Relaxed structures: HfNBr on HfNI

In the stack, the two sheets are strained by up to about 3% to share a cell.

The stack (Br14Hf28I14N28), relaxed in r2SCAN+rVV10:
84
Lattice="9.6444 0 0 4.8222 8.3523 0 0 0 31.1062" pbc="T T F"
I 2.067 0.397 6.975
I 8.267 1.591 6.975
I 4.822 2.784 6.975
I 11.023 3.977 6.975
I 7.577 5.17 6.975
I 4.133 6.364 6.975
I 10.333 7.557 6.975
Hf 0 0 9.179
Hf 6.2 1.193 9.18
Hf 2.756 2.387 9.18
Hf 8.956 3.58 9.18
Hf 5.511 4.773 9.18
Hf 11.711 5.966 9.18
Hf 8.267 7.159 9.18
N 4.133 0.796 9.59
N 10.333 1.989 9.59
N 6.889 3.181 9.59
N 3.445 4.376 9.59
N 9.644 5.568 9.591
N 6.2 6.761 9.59
N 12.4 7.954 9.59
N -0.001 0 11.329
N 6.199 1.192 11.33
N 2.756 2.388 11.33
N 8.955 3.579 11.331
N 5.513 4.771 11.33
N 11.711 5.965 11.331
N 8.268 7.16 11.33
Hf 4.133 0.796 11.74
Hf 10.333 1.989 11.74
Hf 6.888 3.181 11.74
Hf 3.445 4.375 11.74
Hf 9.644 5.568 11.741
Hf 6.2 6.761 11.738
Hf 12.399 7.955 11.739
I 2.063 0.404 13.935
I 8.261 1.587 13.944
I 7.583 5.174 13.946
I 4.137 6.358 13.934
I 4.824 2.785 13.954
I 11.02 3.977 13.953
I 10.333 7.556 13.952
Br 5.821 0.968 17.599
Br 9.273 2.162 17.607
Br 3.066 3.352 17.6
Br 6.503 4.541 17.605
Br 9.952 5.737 17.597
Br 13.395 6.937 17.617
Br 7.202 8.119 17.617
Hf 7.888 0.568 19.566
Hf 1.688 1.761 19.566
Hf 5.132 2.954 19.564
Hf 8.577 4.147 19.565
Hf 12.021 5.341 19.566
Hf 5.822 6.534 19.567
Hf 9.265 7.726 19.565
N 0.31 0.171 19.985
N 3.755 1.363 19.985
N 7.2 2.556 19.984
N 10.644 3.75 19.985
N 4.443 4.943 19.985
N 7.889 6.134 19.985
N 11.331 7.33 19.985
N 7.888 0.567 21.7
N 1.688 1.761 21.7
N 5.132 2.954 21.7
N 8.577 4.147 21.7
N 12.021 5.341 21.7
N 5.821 6.533 21.7
N 9.265 7.726 21.7
Hf 0.31 0.17 22.12
Hf 3.755 1.363 22.119
Hf 7.199 2.556 22.119
Hf 10.643 3.749 22.12
Hf 4.443 4.942 22.119
Hf 7.888 6.136 22.119
Hf 11.332 7.329 22.119
Br 5.82 0.966 24.08
Br 9.266 2.159 24.08
Br 3.065 3.352 24.08
Br 6.509 4.544 24.08
Br 9.955 5.738 24.08
Br 13.399 6.932 24.08
Br 7.2 8.126 24.081
